Relaxed structures from a DFT study of one Al atom on free-standing pristine monolayer 1H-WSe2, at 6% biaxial tension

They can include metastable forms and reference structures, such as a clean host or a free molecule. Learned potentials proposed many of the starting structures, and made any amorphous part.

A slab (1 Al, 54 Se and 27 W atoms, net moment 1 μB), relaxed in r2SCAN+rVV10:
82
Lattice="15.7371 9.0858 0 -15.7371 9.0858 0 0 0 17" pbc="T T F"
Se 1.76 1.017 6.023
Se -7.005 4.043 6.015
Se -3.506 4.033 6.023
Se 0.008 4.034 6.02
Se 3.505 4.042 6.015
Se 7.003 4.044 6.016
Se -12.242 7.076 6.024
Se -8.745 7.07 6.011
Se -5.249 7.065 6.011
Se -1.749 7.055 6.015
Se 1.75 7.065 6.01
Se 5.245 7.07 6.011
Se 8.741 7.076 6.021
Se -10.484 10.1 6.015
Se -6.993 10.095 6.011
Se -3.498 10.085 6.015
Se -0.002 10.086 6.015
Se 3.493 10.094 6.011
Se 6.985 10.101 6.015
Se 10.477 10.102 6.023
Se -5.238 13.12 6.023
Se -1.749 13.109 6.023
Se 1.74 13.119 6.021
Se 5.234 13.13 6.016
Se 12.243 7.07 6.066
Se 13.988 10.09 6.066
Se -0.006 16.155 6.066
W 0.034 2.03 7.63
W 3.513 2.027 7.62
W -1.747 5.04 7.618
W -8.751 5.054 7.612
W -5.256 5.053 7.615
W 1.756 5.052 7.615
W 5.251 5.053 7.612
W 8.747 5.054 7.618
W -13.966 8.103 7.631
W -10.483 8.082 7.615
W -6.996 8.076 7.611
W -3.5 8.067 7.612
W 0.001 8.068 7.611
W 3.496 8.076 7.609
W 6.985 8.081 7.615
W 10.463 8.102 7.63
W -8.735 11.108 7.613
W -5.247 11.094 7.615
W -1.75 11.087 7.619
W 1.747 11.095 7.615
W 5.236 11.107 7.612
W 8.726 11.115 7.619
W 12.204 11.112 7.631
W -3.487 14.1 7.631
W -0.009 14.097 7.631
W 3.488 14.135 7.619
W 13.988 8.076 7.673
Se 1.781 1.03 9.233
Se -1.749 1.068 9.232
Se -7.009 4.049 9.214
Se 3.509 4.048 9.214
Se 6.998 4.042 9.212
Se -3.511 4.053 9.217
Se 0.013 4.054 9.219
Se 12.188 7.039 9.232
Se -12.222 7.071 9.218
Se -8.74 7.07 9.213
Se -5.251 7.069 9.213
Se -1.749 7.061 9.211
Se 1.752 7.069 9.211
Se 5.241 7.069 9.212
Se 8.721 7.072 9.22
Se -10.476 10.101 9.215
Se -6.995 10.091 9.213
Se -3.501 10.078 9.214
Se 0.001 10.079 9.214
Se 3.496 10.09 9.212
Se 6.978 10.102 9.214
Se 10.456 10.114 9.233
Se -5.253 13.105 9.218
Se -1.749 13.084 9.233
Se 1.754 13.104 9.22
Se 5.239 13.126 9.212
Se 0.049 16.123 9.233
Al 13.987 8.078 10.989

A slab (1 Al, 54 Se and 27 W atoms, net moment 1 μB), relaxed in r2SCAN+rVV10:
82
Lattice="15.7371 9.0858 0 -15.7371 9.0858 0 0 0 17" pbc="T T F"
Se -1.758 1.014 5.995
Se 1.756 1.012 5.994
Se -7.006 4.044 5.961
Se -3.512 4.045 5.961
Se -0.001 4.034 5.975
Se 3.509 4.044 5.963
Se 7.005 4.043 5.961
Se -12.244 7.068 5.973
Se -8.749 7.072 5.963
Se -5.253 7.07 5.959
Se -1.752 7.059 5.963
Se 1.75 7.059 5.962
Se 5.25 7.069 5.958
Se 8.747 7.073 5.963
Se 12.243 7.068 5.975
Se -10.481 10.103 5.964
Se -6.99 10.099 5.959
Se -3.497 10.09 5.959
Se 0 10.083 5.962
Se 3.496 10.089 5.958
Se 6.988 10.099 5.959
Se 10.478 10.104 5.961
Se -5.239 13.125 5.962
Se -1.748 13.11 5.963
Se 1.746 13.11 5.965
Se 5.237 13.126 5.963
Se 0 16.144 5.995
W -3.535 2.04 7.563
W 0.001 2.033 7.583
W 3.529 2.039 7.564
W -1.76 5.044 7.566
W 1.757 5.047 7.565
W -8.751 5.052 7.561
W -5.258 5.056 7.561
W 5.257 5.054 7.561
W 8.751 5.051 7.56
W -13.974 8.067 7.584
W -10.492 8.083 7.567
W -6.997 8.081 7.559
W -3.502 8.074 7.559
W 0.001 8.067 7.56
W 3.499 8.073 7.558
W 6.994 8.081 7.558
W 10.489 8.087 7.565
W 13.976 8.068 7.584
W -8.73 11.11 7.562
W -5.243 11.104 7.559
W -1.749 11.091 7.562
W 1.75 11.09 7.562
W 5.24 11.104 7.559
W 8.729 11.111 7.561
W -3.493 14.126 7.566
W -0.002 14.095 7.565
W 3.491 14.13 7.567
Se -1.772 1.022 9.168
Se 1.769 1.02 9.171
Se -7.007 4.045 9.16
Se 7.006 4.045 9.159
Se -3.519 4.054 9.164
Se -0.001 4.055 9.17
Se 3.516 4.054 9.163
Se -12.225 7.058 9.174
Se -8.743 7.071 9.16
Se -5.253 7.073 9.159
Se -1.754 7.065 9.158
Se 1.753 7.066 9.159
Se 5.251 7.072 9.158
Se 8.741 7.072 9.158
Se 12.224 7.058 9.17
Se -10.469 10.105 9.163
Se -6.987 10.098 9.159
Se -3.5 10.087 9.159
Se 0 10.081 9.16
Se 3.498 10.087 9.159
Se 6.985 10.097 9.159
Se 10.466 10.105 9.164
Se -5.243 13.121 9.16
Se -1.754 13.098 9.164
Se 1.751 13.099 9.164
Se 5.242 13.121 9.16
Se 0.001 16.129 9.171
Al -0.009 0.006 11.042

A slab (1 Al, 54 Se and 27 W atoms, net moment 1 μB), relaxed in r2SCAN+rVV10:
82
Lattice="15.7371 9.0858 0 -15.7371 9.0858 0 0 0 17" pbc="T T F"
Se -6.983 4.032 6.016
Se -3.49 4.033 6.024
Se 3.531 4.032 6.025
Se -1.737 7.049 6.021
Se 1.777 7.048 6.024
Se -8.733 7.061 6.017
Se -5.235 7.059 6.016
Se 5.275 7.059 6.016
Se 8.773 7.06 6.016
Se -10.47 10.093 6.023
Se -6.975 10.086 6.012
Se -3.48 10.08 6.012
Se 0.02 10.071 6.016
Se 3.519 10.08 6.011
Se 7.015 10.086 6.011
Se 10.512 10.093 6.024
Se -8.715 13.117 6.017
Se -5.223 13.11 6.011
Se -1.728 13.102 6.015
Se 1.769 13.102 6.015
Se 5.263 13.111 6.011
Se -3.47 16.135 6.021
Se 0.02 16.126 6.023
Se 3.51 16.136 6.024
Se -1.723 1 6.068
Se 0.02 4.019 6.069
Se -13.971 10.087 6.068
W -3.501 2.033 7.632
W -5.242 5.044 7.62
W -1.765 5.046 7.631
W 1.805 5.042 7.631
W 5.282 5.046 7.621
W -10.476 8.07 7.62
W -6.98 8.07 7.613
W -3.486 8.068 7.615
W 0.018 8.057 7.618
W 3.527 8.069 7.615
W 7.021 8.07 7.613
W 10.519 8.066 7.619
W -12.191 11.118 7.633
W -8.714 11.098 7.617
W -5.226 11.092 7.611
W -1.73 11.084 7.612
W 1.77 11.084 7.612
W 5.266 11.092 7.611
W 8.753 11.098 7.616
W -6.966 14.124 7.613
W -3.477 14.112 7.615
W 0.021 14.104 7.62
W 3.518 14.11 7.615
W 7.006 14.125 7.613
W -1.721 17.113 7.631
W 1.758 17.116 7.631
W 0.021 2.005 7.676
Se -3.512 4.046 9.235
Se 3.553 4.045 9.235
Se 0.02 4.082 9.233
Se -8.728 7.058 9.213
Se -5.239 7.065 9.215
Se -1.743 7.07 9.22
Se 1.782 7.07 9.218
Se 5.279 7.066 9.215
Se 8.769 7.058 9.212
Se -13.915 10.052 9.234
Se -10.45 10.087 9.222
Se -6.97 10.086 9.214
Se -3.481 10.085 9.213
Se 0.019 10.078 9.212
Se 3.521 10.085 9.213
Se 7.01 10.086 9.213
Se 10.491 10.087 9.219
Se 13.959 10.052 9.233
Se -8.707 13.118 9.215
Se -5.225 13.107 9.213
Se -1.731 13.096 9.214
Se 1.771 13.095 9.214
Se 5.265 13.107 9.213
Se 8.746 13.118 9.215
Se -3.484 16.12 9.22
Se 0.019 16.102 9.233
Se 3.523 16.121 9.218
Al 0.023 2.003 10.989

A slab (1 Al, 54 Se and 27 W atoms, net moment 1 μB), relaxed in r2SCAN+rVV10:
82
Lattice="15.7371 9.0858 0 -15.7371 9.0858 0 0 0 17" pbc="T T F"
Se 3.49 4.324 6.817
Se -8.545 6.918 6.821
Se -0.321 15.973 6.836
Se 1.787 1.304 6.901
Se -3.477 4.001 6.898
Se 6.941 4.011 6.899
Se -0.01 4.164 6.887
Se -12.017 6.976 6.885
Se -5.209 7.017 6.896
Se 8.68 7.033 6.893
Se 12.083 6.98 6.879
Se -1.767 7.085 6.889
Se 5.241 7.14 6.893
Se 1.717 7.175 6.886
Se -10.615 10.042 6.935
Se -3.571 10.049 6.886
Se 10.5 10.048 6.897
Se -7.058 10.056 6.9
Se -0.054 10.101 6.896
Se 3.49 10.118 6.898
Se 7.009 10.085 6.886
Se 14.013 10.051 6.931
Se -1.868 13.014 6.885
Se 8.802 13.045 6.892
Se -5.332 13.064 6.899
Se 1.715 13.064 6.886
Se 5.284 13.071 6.899
W -0.03 2.193 8.5
W 3.463 2.483 8.5
W -5.212 4.995 8.5
W 8.672 5.015 8.5
W -1.765 5.087 8.5
W 5.236 5.138 8.5
W 1.749 5.198 8.5
W -10.161 7.83 8.5
W -6.956 8.014 8.5
W 10.416 8.026 8.5
W 13.782 7.959 8.501
W -3.507 8.057 8.5
W -0.039 8.112 8.5
W 3.478 8.13 8.5
W 6.984 8.097 8.5
W -12.52 8.967 8.499
W -5.314 11.048 8.5
W -1.843 11.042 8.5
W -8.807 11.075 8.5
W 1.713 11.092 8.5
W 5.273 11.079 8.5
W 8.764 11.05 8.5
W 12.249 11.065 8.5
W -0.121 13.954 8.5
W 3.502 14.013 8.5
W -3.596 14.061 8.5
W 7.084 14.062 8.5
Al 1.383 16.315 8.5
Se 1.787 1.304 10.098
Se -3.477 4.001 10.103
Se 6.941 4.011 10.102
Se -0.01 4.164 10.113
Se -12.018 6.976 10.114
Se -5.209 7.017 10.104
Se 8.68 7.033 10.108
Se 12.082 6.98 10.121
Se -1.767 7.085 10.112
Se 5.241 7.14 10.107
Se 1.717 7.175 10.114
Se -10.615 10.042 10.064
Se -3.571 10.049 10.114
Se 10.5 10.048 10.103
Se -7.058 10.056 10.1
Se -0.053 10.101 10.104
Se 3.49 10.118 10.102
Se 7.009 10.085 10.115
Se 14.013 10.051 10.07
Se -1.868 13.014 10.115
Se 8.802 13.045 10.108
Se -5.332 13.064 10.101
Se 1.715 13.064 10.113
Se 5.284 13.072 10.1
Se 3.49 4.324 10.183
Se -8.546 6.918 10.178
Se -0.321 15.973 10.164

A slab (1 Al, 54 Se and 27 W atoms, net moment 1 μB), relaxed in r2SCAN+rVV10:
82
Lattice="15.7371 9.0858 0 -15.7371 9.0858 0 0 0 17" pbc="T T F"
Se -0.001 4.279 6.812
Se -12.033 6.947 6.812
Se 12.03 6.946 6.814
Se 1.789 1.034 6.929
Se -6.945 4.008 6.9
Se 6.942 4.009 6.9
Se -3.471 4.065 6.911
Se 3.47 4.067 6.911
Se -8.663 7.024 6.895
Se 8.661 7.025 6.897
Se -5.217 7.069 6.894
Se 5.214 7.07 6.894
Se -1.753 7.157 6.896
Se 1.751 7.158 6.896
Se -10.481 10.058 6.911
Se -7.008 10.067 6.894
Se -3.516 10.119 6.894
Se 3.513 10.12 6.894
Se 7.005 10.069 6.894
Se 10.479 10.059 6.91
Se 13.949 10.115 6.931
Se -0.001 10.154 6.9
Se -5.324 13.074 6.897
Se -1.787 13.132 6.911
Se 1.784 13.134 6.91
Se 5.321 13.076 6.896
Se -0.003 16.108 6.931
Al 0.002 0.001 8.501
W -3.508 2.024 8.501
W 3.508 2.026 8.5
W -0.001 2.452 8.5
W -8.677 5.009 8.5
W 8.674 5.009 8.5
W -5.216 5.058 8.5
W 5.214 5.059 8.5
W -1.724 5.154 8.5
W 1.721 5.156 8.5
W -13.614 7.861 8.5
W 13.612 7.859 8.501
W -10.413 7.998 8.5
W 10.41 8.003 8.501
W -6.958 8.058 8.5
W -3.502 8.117 8.5
W 3.499 8.118 8.5
W 6.955 8.06 8.5
W -0.001 8.154 8.5
W -8.75 11.073 8.5
W -5.281 11.08 8.5
W -1.775 11.125 8.5
W 1.772 11.127 8.5
W 5.278 11.082 8.5
W 8.747 11.072 8.5
W -3.602 14.1 8.501
W -0.002 14.122 8.5
W 3.601 14.103 8.5
Se 1.789 1.034 10.071
Se -6.945 4.009 10.1
Se 6.942 4.009 10.101
Se -3.471 4.065 10.09
Se 3.469 4.067 10.089
Se -8.663 7.024 10.105
Se 8.66 7.025 10.104
Se -5.217 7.069 10.106
Se 5.214 7.07 10.106
Se -1.753 7.157 10.104
Se 1.751 7.158 10.104
Se -10.481 10.058 10.089
Se -7.008 10.067 10.106
Se -3.516 10.118 10.107
Se 3.513 10.12 10.106
Se 7.004 10.069 10.107
Se 10.479 10.059 10.09
Se 13.948 10.115 10.07
Se -0.001 10.154 10.1
Se -5.324 13.074 10.104
Se -1.787 13.132 10.09
Se 1.785 13.134 10.09
Se 5.321 13.076 10.104
Se -0.003 16.108 10.07
Se -0.001 4.279 10.188
Se -12.033 6.947 10.188
Se 12.029 6.946 10.187

A slab (54 Se and 27 W atoms), relaxed in r2SCAN+rVV10:
81
Lattice="15.7371 9.0858 0 -15.7371 9.0858 0 0 0 17" pbc="T T F"
Se 3.477 4.264 6.82
Se -8.557 6.937 6.82
Se 1.764 1.221 6.887
Se -3.47 4.005 6.898
Se -0.016 4.145 6.886
Se -12.047 6.976 6.886
Se -5.209 7.025 6.897
Se 8.682 7.024 6.892
Se 12.102 6.993 6.887
Se -1.761 7.098 6.891
Se 5.228 7.12 6.897
Se 1.717 7.161 6.895
Se -10.642 10.009 6.948
Se 10.509 10.049 6.897
Se 14.017 10.035 6.929
Se -7.065 10.059 6.9
Se -3.565 10.065 6.891
Se -0.032 10.135 6.898
Se 3.483 10.135 6.898
Se 7.015 10.069 6.891
Se -1.882 13.045 6.887
Se 8.81 13.05 6.895
Se -8.811 13.082 6.901
Se -5.342 13.069 6.896
Se 5.33 13.058 6.887
Se 1.711 13.179 6.927
Se -0.262 16.002 6.873
W -0.024 2.167 8.5
W 3.43 2.408 8.5
W -5.206 5.002 8.5
W 8.663 5.009 8.5
W -1.76 5.089 8.5
W 5.214 5.103 8.5
W 1.74 5.158 8.5
W -10.187 7.824 8.5
W -6.961 8.022 8.5
W 10.414 8.028 8.5
W -3.505 8.066 8.5
W -0.034 8.13 8.5
W 3.476 8.134 8.5
W 6.981 8.074 8.5
W -12.583 8.888 8.499
W 8.772 11.049 8.5
W -8.828 11.056 8.5
W -5.319 11.056 8.5
W -1.831 11.064 8.5
W 1.725 11.141 8.5
W 5.277 11.075 8.5
W 12.258 11.066 8.5
W 3.611 14.041 8.5
W -3.61 14.069 8.5
W -0.179 14.074 8.5
W 7.087 14.072 8.5
W -1.89 17.035 8.501
Se 1.764 1.22 10.113
Se -3.47 4.005 10.103
Se -0.016 4.145 10.114
Se -12.048 6.977 10.113
Se -5.209 7.026 10.103
Se 8.682 7.024 10.109
Se 12.102 6.992 10.113
Se -1.761 7.098 10.109
Se 5.227 7.12 10.103
Se 1.717 7.161 10.105
Se -10.642 10.009 10.051
Se 10.509 10.049 10.104
Se 14.018 10.036 10.072
Se -7.065 10.059 10.099
Se -3.565 10.065 10.109
Se -0.032 10.135 10.102
Se 3.483 10.135 10.102
Se 7.015 10.069 10.109
Se -1.882 13.044 10.113
Se -8.811 13.082 10.1
Se -5.342 13.069 10.105
Se 5.33 13.058 10.113
Se 8.81 13.05 10.105
Se 1.711 13.18 10.072
Se -0.262 16.002 10.127
Se 3.477 4.263 10.18
Se -8.557 6.937 10.18
